Relaxed structures: Cmcm MgTi2O5(001) on Fm-3m GeTe(111)

5 cells of MgTi2O5(001) on 6 of GeTe(111), with [310] along [1-21]; the film is strained by +4.6% and −3.0% in the plane and −0.5% along its normal. The learned potential PET-MAD placed the film on the substrate, for up to three pairs of terminations. DFT then relaxed up to 6 Å on each side of the interface, with the rest of the substrate held and the rest of the film rigid, and the same atoms of each slab alone.

The interface (42 Ge, 20 Mg, 100 O, 42 Te and 40 Ti atoms), relaxed in r2SCAN+rVV10:
244
Lattice="0 7.2808 0 -12.6107 0 0 0 0 57.6" pbc="T T F"
Ge -10.495 6.057 6.891
Ge -6.291 6.057 6.891
Ge -2.088 6.057 6.891
Te -10.505 1.146 8.281
Te -6.301 1.146 8.281
Te -2.098 1.146 8.281
Te -12.596 4.823 8.263
Te -8.393 4.823 8.263
Te -4.189 4.823 8.263
Ge -12.603 0.042 9.816
Ge -8.399 0.042 9.816
Ge -4.196 0.042 9.816
Ge -10.504 3.708 10.334
Ge -6.301 3.708 10.334
Ge -2.097 3.708 10.334
Te -12.607 2.41 11.799
Te -8.403 2.41 11.799
Te -4.2 2.41 11.799
Te -10.508 6.015 11.884
Te -6.304 6.015 11.884
Te -2.101 6.015 11.884
Ge -10.509 1.214 13.566
Ge -6.305 1.214 13.566
Ge -2.102 1.214 13.566
Ge -8.407 4.854 13.566
Ge -4.204 4.854 13.566
Ge 0 4.854 13.566
Te -8.407 0 15.282
Te -4.204 0 15.282
Te 0 0 15.282
Te -10.509 3.64 15.282
Te -6.305 3.64 15.282
Te -2.102 3.64 15.282
Ge -8.407 2.427 16.998
Ge -4.204 2.427 16.998
Ge 0 2.427 16.998
Ge -10.509 6.067 16.998
Ge -6.305 6.067 16.998
Ge -2.102 6.067 16.998
Te -10.509 1.214 18.714
Te -6.305 1.214 18.714
Te -2.102 1.214 18.714
Te -8.407 4.854 18.714
Te -4.204 4.854 18.714
Te 0 4.854 18.714
Ge -8.407 0 20.43
Ge -4.204 0 20.43
Ge 0 0 20.43
Ge -10.509 3.64 20.43
Ge -6.305 3.64 20.43
Ge -2.102 3.64 20.43
Te -8.407 2.427 22.146
Te -4.204 2.427 22.146
Te 0 2.427 22.146
Te -10.509 6.067 22.146
Te -6.305 6.067 22.146
Te -2.102 6.067 22.146
Ge -10.509 1.214 23.862
Ge -6.305 1.214 23.862
Ge -2.102 1.214 23.862
Ge -8.407 4.854 23.862
Ge -4.204 4.854 23.862
Ge 0 4.854 23.862
Te -6.356 3.661 25.542
Te -8.49 0.036 25.573
Te -0.022 0.038 25.614
Te -4.262 0.051 25.584
Te -10.541 3.673 25.563
Te -2.126 3.682 25.573
Ge -6.281 6.052 27.05
Ge -10.482 5.988 27.076
Ge -1.97 6.071 27.209
Ge -4.187 2.293 27.418
Ge -8.455 2.366 27.474
Ge -0.059 2.415 27.644
Te -6.342 1.148 28.921
Te -0.072 5.013 29.017
Te -8.473 4.823 29.145
Te -4.463 5.204 29.067
Te -10.51 1.19 29.173
Te -2.142 1.197 29.154
Ge -6.235 3.52 30.065
Ge -2.185 3.891 30.309
Ge -10.32 3.402 30.737
O -9.302 2.553 32.124
O -1.619 3.837 32.143
Mg -10.059 0.598 32.227
Mg -12.495 4.972 32.223
Mg -5.044 6.428 32.214
O -4.251 0.959 32.299
Mg -2.517 1.888 32.27
Mg -7.521 3.557 32.346
O -6.737 5.408 32.342
O -11.725 6.795 32.315
O -3.776 5.485 33.395
O -1.246 1.103 33.466
O -6.349 2.552 33.508
O -11.342 4.034 33.485
O -8.814 7.015 33.456
Ti -12.413 0.082 33.92
Ti -4.886 1.549 33.937
O -10.842 1.312 34.033
O -3.277 2.737 34.004
Ti -2.416 4.476 33.988
O -0.783 5.601 34.019
Ti -7.413 5.947 33.951
Ti -9.957 3.048 34.098
O -8.377 4.192 34.077
O -5.805 7.099 34.116
Ti -9.524 0.184 35.306
O -3.574 0.475 35.259
Ti -1.935 1.614 35.302
O -8.626 1.936 35.303
Ti -6.979 3.085 35.331
O -1.05 3.377 35.274
Ti -12.103 4.571 35.302
O -6.104 4.847 35.277
Ti -4.52 6.035 35.303
O -11.164 6.307 35.255
O -3.091 4.978 35.72
O -0.577 0.601 35.777
O -5.588 2.104 35.796
O -10.673 3.544 35.793
O -8.171 6.439 35.788
O -10.174 0.699 37.126
Mg -4.428 1.21 37.118
O -2.593 2.149 37.121
Mg -9.481 2.651 37.136
O -7.647 3.613 37.137
Mg -1.935 4.104 37.111
O -0.087 5.068 37.111
Mg -6.977 5.567 37.114
O -5.11 6.517 37.104
Mg -12.007 7.031 37.116
O -0.611 0.57 38.47
O -5.655 2.026 38.47
O -10.7 3.482 38.47
O -3.133 4.938 38.47
O -8.178 6.394 38.47
Ti -9.537 0.196 38.944
Ti -1.971 1.652 38.944
Ti -7.015 3.108 38.944
Ti -12.059 4.564 38.944
Ti -4.493 6.021 38.944
O -3.603 0.478 38.977
O -8.648 1.934 38.977
O -1.081 3.39 38.977
O -6.126 4.846 38.977
O -11.17 6.303 38.977
O -10.882 1.26 40.227
O -3.316 2.716 40.227
O -8.36 4.172 40.227
O -0.793 5.628 40.227
O -5.838 7.084 40.227
Ti -12.517 0.082 40.261
Ti -4.951 1.538 40.261
Ti -9.995 2.994 40.261
Ti -2.429 4.45 40.261
Ti -7.473 5.906 40.261
O -1.267 1.164 40.734
O -6.311 2.621 40.734
O -11.355 4.077 40.734
O -3.789 5.533 40.734
O -8.833 6.989 40.734
Mg -10.031 0.545 42.082
O -4.306 1.045 42.082
Mg -2.465 2.001 42.082
O -9.35 2.502 42.082
Mg -7.509 3.457 42.082
O -1.784 3.958 42.082
Mg -12.554 4.913 42.082
O -6.828 5.414 42.082
Mg -4.987 6.369 42.082
O -11.872 6.87 42.082
O -1.264 1.17 43.43
O -6.308 2.626 43.43
O -11.352 4.082 43.43
O -3.786 5.538 43.43
O -8.83 6.994 43.43
Ti -12.518 0.082 43.902
O -10.882 1.26 43.938
Ti -4.952 1.538 43.902
O -3.315 2.716 43.938
Ti -9.996 2.994 43.902
O -8.36 4.172 43.938
Ti -2.43 4.45 43.902
O -0.793 5.628 43.938
Ti -7.474 5.907 43.902
O -5.837 7.085 43.938
Ti -9.537 0.197 45.222
O -3.603 0.478 45.187
Ti -1.97 1.653 45.222
O -8.647 1.935 45.187
Ti -7.014 3.11 45.222
O -1.081 3.391 45.187
Ti -12.059 4.566 45.222
O -6.125 4.847 45.187
Ti -4.492 6.022 45.222
O -11.169 6.303 45.187
O -0.611 0.569 45.693
O -5.655 2.025 45.693
O -10.7 3.481 45.693
O -3.133 4.937 45.693
O -8.177 6.393 45.693
Mg -4.427 1.193 47.005
Mg -9.471 2.649 47.005
Mg -1.905 4.105 47.005
Mg -6.949 5.561 47.005
Mg -11.993 7.018 47.005
O -10.171 0.706 47.055
O -2.604 2.162 47.055
O -7.649 3.618 47.055
O -0.082 5.074 47.055
O -5.126 6.53 47.055
O -0.584 0.66 48.342
O -5.628 2.116 48.342
O -10.673 3.572 48.342
O -3.106 5.028 48.342
O -8.15 6.485 48.342
O -3.6 0.499 48.902
O -8.644 1.956 48.902
O -1.078 3.412 48.902
O -6.122 4.868 48.902
O -11.166 6.324 48.902
Ti -9.634 0.246 48.978
Ti -2.067 1.703 48.978
Ti -7.112 3.159 48.978
Ti -12.156 4.615 48.978
Ti -4.589 6.071 48.978
Ti -12.558 0.196 49.96
Ti -4.991 1.652 49.96
Ti -10.036 3.108 49.96
Ti -2.469 4.564 49.96
Ti -7.513 6.021 49.96
O -10.919 1.327 50.084
O -3.352 2.783 50.084
O -8.397 4.239 50.084
O -0.83 5.695 50.084
O -5.875 7.151 50.084
O -1.268 1.161 50.634
O -6.313 2.617 50.634
O -11.357 4.073 50.634
O -3.79 5.529 50.634
O -8.835 6.986 50.634

The strained slab of Cmcm MgTi2O5(001) alone (20 Mg, 100 O and 40 Ti atoms), relaxed in r2SCAN+rVV10:
160
Lattice="0 7.2808 0 -12.6107 0 0 0 0 32" pbc="T T F"
O -4.296 0.989 6.82
O -9.34 2.445 6.82
O -1.774 3.901 6.82
O -6.818 5.357 6.82
O -11.862 6.814 6.82
Mg -10.191 0.632 6.918
Mg -2.624 2.088 6.918
Mg -7.669 3.544 6.918
Mg -0.102 5 6.918
Mg -5.146 6.456 6.918
O -1.355 1.136 8.006
O -6.399 2.592 8.006
O -11.444 4.049 8.006
O -3.877 5.505 8.007
O -8.922 6.961 8.007
Ti -12.549 0.114 8.503
Ti -4.983 1.569 8.503
Ti -10.027 3.026 8.503
Ti -2.46 4.482 8.503
Ti -7.505 5.938 8.503
O -10.975 1.298 8.637
O -3.408 2.754 8.637
O -8.453 4.21 8.637
O -0.886 5.667 8.637
O -5.931 7.123 8.637
O -3.67 0.483 9.821
O -8.714 1.939 9.821
O -1.148 3.395 9.821
O -6.192 4.851 9.821
O -11.237 6.307 9.821
Ti -9.611 0.191 9.879
Ti -2.045 1.647 9.879
Ti -7.089 3.103 9.879
Ti -12.133 4.559 9.879
Ti -4.566 6.015 9.879
O -0.663 0.627 10.325
O -5.708 2.083 10.325
O -10.752 3.54 10.325
O -3.186 4.996 10.326
O -8.23 6.452 10.326
O -10.247 0.703 11.677
Mg -4.526 1.209 11.665
O -2.681 2.159 11.677
Mg -9.57 2.666 11.665
O -7.725 3.615 11.676
Mg -2.004 4.122 11.665
O -0.158 5.071 11.676
Mg -7.048 5.578 11.665
O -5.203 6.527 11.677
Mg -12.092 7.034 11.665
O -0.685 0.575 13.024
O -5.73 2.031 13.024
O -10.774 3.487 13.024
O -3.208 4.943 13.024
O -8.252 6.399 13.024
Ti -9.611 0.201 13.498
O -3.678 0.483 13.531
Ti -2.045 1.657 13.498
O -8.722 1.939 13.531
Ti -7.089 3.114 13.498
O -1.155 3.395 13.531
Ti -12.133 4.57 13.498
O -6.2 4.852 13.531
Ti -4.567 6.026 13.498
O -11.244 6.308 13.531
Ti -12.591 0.087 14.815
O -10.956 1.265 14.781
Ti -5.025 1.543 14.815
O -3.39 2.721 14.781
Ti -10.069 2.999 14.815
O -8.434 4.177 14.781
Ti -2.503 4.455 14.815
O -0.868 5.633 14.781
Ti -7.547 5.912 14.815
O -5.912 7.089 14.781
O -1.341 1.17 15.288
O -6.385 2.626 15.288
O -11.43 4.082 15.288
O -3.863 5.538 15.288
O -8.907 6.994 15.288
Mg -10.105 0.55 16.636
O -4.38 1.051 16.636
Mg -2.539 2.006 16.636
O -9.424 2.507 16.636
Mg -7.583 3.462 16.636
O -1.858 3.963 16.636
Mg -0.017 4.918 16.636
O -6.902 5.419 16.636
Mg -5.061 6.374 16.636
O -11.946 6.875 16.636
O -1.338 1.175 17.984
O -6.382 2.631 17.984
O -11.426 4.087 17.984
O -3.86 5.543 17.984
O -8.904 6.999 17.984
Ti -12.592 0.087 18.456
O -10.956 1.265 18.492
Ti -5.026 1.543 18.456
O -3.389 2.721 18.492
Ti -10.07 2.999 18.456
O -8.434 4.178 18.492
Ti -2.504 4.455 18.456
O -0.867 5.634 18.492
Ti -7.548 5.912 18.456
O -5.912 7.09 18.492
O -3.677 0.484 19.741
O -8.721 1.94 19.741
O -1.155 3.396 19.741
O -6.199 4.852 19.741
O -11.243 6.308 19.741
Ti -9.611 0.203 19.776
Ti -2.044 1.659 19.776
Ti -7.089 3.115 19.776
Ti -12.133 4.571 19.776
Ti -4.566 6.027 19.776
O -0.685 0.574 20.247
O -5.729 2.03 20.247
O -10.774 3.486 20.247
O -3.207 4.942 20.247
O -8.252 6.398 20.247
O -10.245 0.711 21.609
Mg -4.501 1.198 21.559
O -2.678 2.167 21.609
Mg -9.545 2.654 21.559
O -7.723 3.623 21.609
Mg -1.979 4.11 21.559
O -0.156 5.079 21.609
Mg -7.023 5.567 21.559
O -5.2 6.536 21.609
Mg -12.068 7.023 21.559
O -0.658 0.665 22.896
O -5.703 2.121 22.896
O -10.747 3.577 22.896
O -3.18 5.034 22.896
O -8.225 6.49 22.896
Ti -9.708 0.252 23.532
O -3.674 0.505 23.456
Ti -2.141 1.708 23.532
O -8.718 1.961 23.456
Ti -7.186 3.164 23.532
O -1.152 3.417 23.456
Ti -12.23 4.62 23.532
O -6.196 4.873 23.456
Ti -4.663 6.076 23.532
O -11.24 6.329 23.456
Ti -0.021 0.201 24.514
Ti -5.066 1.657 24.514
Ti -10.11 3.113 24.514
Ti -2.543 4.57 24.514
Ti -7.588 6.026 24.514
O -10.993 1.332 24.638
O -3.427 2.788 24.638
O -8.471 4.244 24.638
O -0.904 5.7 24.638
O -5.949 7.157 24.638
O -1.342 1.166 25.188
O -6.387 2.622 25.188
O -11.431 4.079 25.188
O -3.865 5.535 25.188
O -8.909 6.991 25.188

The interface (42 Ge, 20 Mg, 100 O, 42 Te and 40 Ti atoms), relaxed in r2SCAN+rVV10:
244
Lattice="0 7.2808 0 -12.6107 0 0 0 0 57.6" pbc="T T F"
Ge -10.495 6.057 6.909
Ge -6.291 6.057 6.909
Ge -2.088 6.057 6.909
Te -10.505 1.146 8.299
Te -6.301 1.146 8.299
Te -2.098 1.146 8.299
Te -12.596 4.823 8.28
Te -8.393 4.823 8.28
Te -4.189 4.823 8.28
Ge -12.603 0.042 9.834
Ge -8.399 0.042 9.834
Ge -4.196 0.042 9.834
Ge -10.504 3.708 10.352
Ge -6.301 3.708 10.352
Ge -2.097 3.708 10.352
Te -12.607 2.41 11.816
Te -8.403 2.41 11.816
Te -4.2 2.41 11.816
Te -10.508 6.015 11.902
Te -6.304 6.015 11.902
Te -2.101 6.015 11.902
Ge -10.509 1.214 13.584
Ge -6.305 1.214 13.584
Ge -2.102 1.214 13.584
Ge -8.407 4.854 13.584
Ge -4.204 4.854 13.584
Ge 0 4.854 13.584
Te -8.407 0 15.3
Te -4.204 0 15.3
Te 0 0 15.3
Te -10.509 3.64 15.3
Te -6.305 3.64 15.3
Te -2.102 3.64 15.3
Ge -8.407 2.427 17.016
Ge -4.204 2.427 17.016
Ge 0 2.427 17.016
Ge -10.509 6.067 17.016
Ge -6.305 6.067 17.016
Ge -2.102 6.067 17.016
Te -10.509 1.214 18.732
Te -6.305 1.214 18.732
Te -2.102 1.214 18.732
Te -8.407 4.854 18.732
Te -4.204 4.854 18.732
Te 0 4.854 18.732
Ge -8.407 0 20.448
Ge -4.204 0 20.448
Ge 0 0 20.448
Ge -10.509 3.64 20.448
Ge -6.305 3.64 20.448
Ge -2.102 3.64 20.448
Te -8.407 2.427 22.164
Te -4.204 2.427 22.164
Te 0 2.427 22.164
Te -10.509 6.067 22.164
Te -6.305 6.067 22.164
Te -2.102 6.067 22.164
Ge -10.509 1.214 23.88
Ge -6.305 1.214 23.88
Ge -2.102 1.214 23.88
Ge -8.407 4.854 23.88
Ge -4.204 4.854 23.88
Ge 0 4.854 23.88
Te -2.096 3.622 25.528
Te -4.261 0.039 25.586
Te -10.505 3.699 25.586
Te -6.321 3.694 25.56
Te -12.597 7.279 25.616
Te -8.433 0.05 25.692
Ge -6.268 6.061 27.03
Ge -10.519 6.018 27.062
Ge -1.991 6.145 27.267
Ge -4.128 2.326 27.549
Ge -8.411 2.373 27.583
Ge -0.102 2.458 27.679
Te -2.116 1.074 29.03
Te -6.296 1.257 29.088
Te -8.342 5.009 29.124
Te -0.243 4.95 29.108
Te -4.194 4.902 29.254
Te -10.417 1.357 29.361
Ge -6.333 3.655 30.255
Ge -10.298 3.746 30.483
Ge -2.116 3.756 30.713
O -12.156 0.715 32.228
O -9.483 3.558 32.233
O -2.103 5.034 32.181
O -4.56 2.138 32.276
O -7.089 6.478 32.259
O -2.504 0.511 32.815
Ti -0.919 1.643 32.836
O -0.017 3.466 32.818
O -10.084 6.345 32.776
Ti -8.414 0.169 32.904
O -7.525 1.921 32.878
Ti -5.946 3.083 32.875
Ti -11.003 4.649 32.863
O -4.986 4.895 32.893
Ti -3.421 6.072 32.947
Ti -11.377 0.201 33.904
Ti -6.311 5.941 33.926
O -9.832 1.34 33.998
Ti -3.826 1.645 33.96
O -2.258 2.821 34.012
Ti -8.836 3.05 33.967
O -7.278 4.236 34.015
Ti -1.241 4.481 33.992
O -12.321 5.717 33.967
O -4.766 7.175 34.01
O -0.245 1.192 34.504
O -10.31 4.075 34.493
O -2.697 5.585 34.529
O -7.818 6.965 34.54
O -5.235 2.647 34.577
O -8.275 2.573 35.847
O -0.695 4.042 35.816
O -5.754 5.503 35.848
O -10.818 6.963 35.835
Mg -8.986 0.627 35.879
O -3.223 1.121 35.859
Mg -1.41 2.071 35.873
Mg -6.445 3.555 35.881
Mg -11.458 5.021 35.862
Mg -3.933 6.474 35.886
O -0.179 1.26 37.193
O -5.223 2.716 37.193
O -10.267 4.172 37.193
O -2.701 5.628 37.193
O -7.745 7.084 37.193
Ti -11.433 0.172 37.665
O -9.796 1.35 37.701
Ti -3.866 1.628 37.665
O -2.23 2.806 37.701
Ti -8.911 3.084 37.665
O -7.274 4.262 37.701
Ti -1.344 4.54 37.665
O -12.319 5.718 37.701
Ti -6.389 5.996 37.665
O -4.752 7.174 37.701
Ti -8.451 0.287 38.985
O -2.518 0.568 38.951
Ti -0.885 1.743 38.985
O -7.562 2.024 38.951
Ti -5.929 3.199 38.985
O -12.606 3.481 38.951
Ti -10.974 4.656 38.985
O -5.04 4.937 38.951
Ti -3.407 6.112 38.985
O -10.084 6.393 38.951
O -12.136 0.658 39.456
O -4.57 2.115 39.456
O -9.614 3.571 39.456
O -2.048 5.027 39.456
O -7.092 6.483 39.456
O -9.094 0.784 40.804
Mg -3.369 1.284 40.804
O -1.527 2.24 40.804
Mg -8.413 2.74 40.804
O -6.572 3.696 40.804
Mg -0.846 4.196 40.804
O -11.616 5.153 40.804
Mg -5.891 5.652 40.804
O -4.05 6.609 40.804
Mg -10.935 7.108 40.804
O -12.137 0.659 42.151
O -4.57 2.115 42.151
O -9.615 3.572 42.151
O -2.048 5.028 42.151
O -7.093 6.484 42.151
Ti -8.452 0.286 42.624
Ti -0.885 1.742 42.624
Ti -5.93 3.198 42.624
Ti -10.974 4.654 42.624
Ti -3.408 6.111 42.624
O -2.518 0.568 42.658
O -7.563 2.024 42.658
O -12.607 3.48 42.658
O -5.04 4.936 42.658
O -10.085 6.392 42.658
Ti -11.432 0.172 43.942
O -9.797 1.349 43.908
Ti -3.866 1.628 43.942
O -2.231 2.806 43.908
Ti -8.91 3.084 43.942
O -7.275 4.262 43.908
Ti -1.344 4.54 43.942
O -12.319 5.718 43.908
Ti -6.388 5.996 43.942
O -4.753 7.174 43.908
O -0.182 1.254 44.415
O -5.226 2.71 44.415
O -10.27 4.167 44.415
O -2.704 5.623 44.415
O -7.748 7.079 44.415
Mg -8.946 0.634 45.763
O -3.22 1.135 45.763
Mg -1.38 2.091 45.763
O -8.265 2.591 45.763
Mg -6.424 3.547 45.763
O -0.698 4.048 45.763
Mg -11.468 5.003 45.763
O -5.743 5.504 45.763
Mg -3.902 6.459 45.763
O -10.787 6.96 45.763
O -0.198 1.227 47.107
O -5.242 2.684 47.107
O -10.286 4.14 47.107
O -2.72 5.596 47.107
O -7.764 7.052 47.107
Ti -11.442 0.203 47.562
O -9.808 1.369 47.618
Ti -3.876 1.659 47.562
O -2.242 2.825 47.618
Ti -8.92 3.115 47.562
O -7.286 4.281 47.618
Ti -1.353 4.571 47.562
O -12.33 5.737 47.618
Ti -6.398 6.027 47.562
O -4.764 7.194 47.618
O -2.498 0.549 48.802
O -7.542 2.005 48.802
O -12.586 3.461 48.802
O -5.02 4.917 48.802
O -10.064 6.373 48.802
Ti -8.496 0.285 48.941
Ti -0.93 1.741 48.941
Ti -5.974 3.197 48.941
Ti -11.018 4.653 48.941
Ti -3.452 6.109 48.941
O -12.127 0.707 49.43
O -4.56 2.163 49.43
O -9.604 3.62 49.43
O -2.038 5.076 49.43
O -7.082 6.532 49.43
Mg -3.287 1.218 50.517
Mg -8.331 2.675 50.517
Mg -0.764 4.131 50.517
Mg -5.809 5.587 50.517
Mg -10.853 7.043 50.517
O -9.186 0.866 50.624
O -1.62 2.322 50.624
O -6.664 3.778 50.624
O -11.708 5.234 50.624
O -4.142 6.691 50.624

The strained slab of Cmcm MgTi2O5(001) alone (20 Mg, 100 O and 40 Ti atoms), relaxed in r2SCAN+rVV10:
160
Lattice="0 7.2808 0 -12.6107 0 0 0 0 32" pbc="T T F"
O -12.128 0.679 6.821
O -4.561 2.136 6.821
O -9.605 3.592 6.822
O -2.039 5.048 6.822
O -7.083 6.504 6.821
O -2.481 0.51 7.387
O -7.525 1.966 7.387
O -12.569 3.422 7.387
O -5.003 4.878 7.387
O -10.047 6.334 7.387
Ti -8.403 0.18 7.498
Ti -0.837 1.637 7.498
Ti -5.881 3.092 7.498
Ti -10.925 4.549 7.498
Ti -3.359 6.005 7.498
Ti -11.33 0.138 8.477
Ti -3.763 1.595 8.477
Ti -8.808 3.051 8.477
Ti -1.242 4.507 8.477
Ti -6.286 5.963 8.477
O -9.804 1.343 8.561
O -2.238 2.8 8.561
O -7.282 4.255 8.561
O -12.326 5.712 8.561
O -4.76 7.168 8.561
O -0.203 1.176 9.116
O -5.248 2.632 9.116
O -10.292 4.088 9.116
O -2.725 5.544 9.116
O -7.769 7.001 9.116
Mg -8.977 0.652 10.445
O -3.232 1.135 10.402
Mg -1.411 2.108 10.445
O -8.276 2.591 10.402
Mg -6.455 3.564 10.445
O -0.71 4.048 10.402
Mg -11.499 5.02 10.445
O -5.754 5.504 10.402
Mg -3.933 6.476 10.445
O -10.798 6.96 10.402
O -0.18 1.269 11.755
O -5.225 2.725 11.755
O -10.269 4.181 11.755
O -2.703 5.638 11.755
O -7.747 7.094 11.755
Ti -11.435 0.181 12.228
Ti -3.868 1.637 12.228
Ti -8.913 3.094 12.228
Ti -1.346 4.55 12.228
Ti -6.39 6.006 12.228
O -9.798 1.359 12.264
O -2.232 2.816 12.264
O -7.276 4.272 12.264
O -12.32 5.728 12.264
O -4.754 7.184 12.264
Ti -8.453 0.297 13.547
O -2.519 0.578 13.513
Ti -0.887 1.753 13.547
O -7.564 2.034 13.513
Ti -5.931 3.209 13.547
O -12.608 3.49 13.513
Ti -10.975 4.665 13.547
O -5.041 4.946 13.513
Ti -3.409 6.121 13.547
O -10.086 6.402 13.513
O -12.138 0.668 14.019
O -4.572 2.124 14.019
O -9.616 3.58 14.019
O -2.05 5.037 14.019
O -7.094 6.493 14.019
O -9.096 0.794 15.367
Mg -3.37 1.293 15.367
O -1.529 2.25 15.367
Mg -8.415 2.749 15.367
O -6.574 3.706 15.367
Mg -0.848 4.206 15.367
O -11.618 5.162 15.367
Mg -5.892 5.662 15.367
O -4.051 6.618 15.367
Mg -10.937 7.118 15.367
O -12.139 0.669 16.713
O -4.572 2.125 16.713
O -9.616 3.581 16.713
O -2.05 5.037 16.713
O -7.094 6.494 16.713
Ti -8.454 0.295 17.187
O -2.52 0.577 17.22
Ti -0.887 1.752 17.187
O -7.564 2.033 17.22
Ti -5.931 3.208 17.187
O -12.609 3.49 17.22
Ti -10.976 4.664 17.187
O -5.042 4.946 17.22
Ti -3.409 6.12 17.187
O -10.086 6.402 17.22
Ti -11.434 0.181 18.504
O -9.799 1.359 18.471
Ti -3.868 1.637 18.504
O -2.232 2.815 18.471
Ti -8.912 3.093 18.504
O -7.277 4.271 18.471
Ti -1.345 4.55 18.504
O -12.321 5.727 18.471
Ti -6.39 6.006 18.504
O -4.754 7.184 18.471
O -0.183 1.264 18.978
O -5.228 2.72 18.978
O -10.272 4.176 18.978
O -2.705 5.632 18.978
O -7.75 7.088 18.978
Mg -8.948 0.644 20.325
O -3.222 1.145 20.325
Mg -1.382 2.1 20.325
O -8.267 2.601 20.325
Mg -6.426 3.556 20.325
O -0.7 4.057 20.325
Mg -11.47 5.012 20.325
O -5.744 5.513 20.325
Mg -3.904 6.468 20.325
O -10.789 6.969 20.325
O -0.2 1.237 21.67
O -5.244 2.693 21.67
O -10.288 4.149 21.67
O -2.722 5.605 21.67
O -7.766 7.061 21.67
Ti -11.444 0.212 22.125
Ti -3.877 1.669 22.125
Ti -8.922 3.125 22.125
Ti -1.355 4.581 22.125
Ti -6.4 6.037 22.125
O -9.81 1.379 22.18
O -2.244 2.835 22.18
O -7.288 4.291 22.18
O -12.332 5.747 22.18
O -4.766 7.203 22.18
O -2.499 0.558 23.365
O -7.543 2.014 23.365
O -12.588 3.471 23.365
O -5.021 4.927 23.365
O -10.066 6.383 23.365
Ti -8.498 0.294 23.504
Ti -0.932 1.75 23.504
Ti -5.976 3.206 23.504
Ti -11.02 4.662 23.504
Ti -3.454 6.119 23.504
O -12.128 0.717 23.992
O -4.562 2.173 23.992
O -9.606 3.629 23.992
O -2.04 5.085 23.992
O -7.084 6.542 23.992
Mg -3.288 1.228 25.079
Mg -8.333 2.684 25.079
Mg -0.766 4.14 25.079
Mg -5.811 5.596 25.079
Mg -10.855 7.053 25.079
O -9.188 0.875 25.186
O -1.622 2.332 25.186
O -6.666 3.788 25.186
O -11.71 5.244 25.186
O -4.144 6.7 25.186
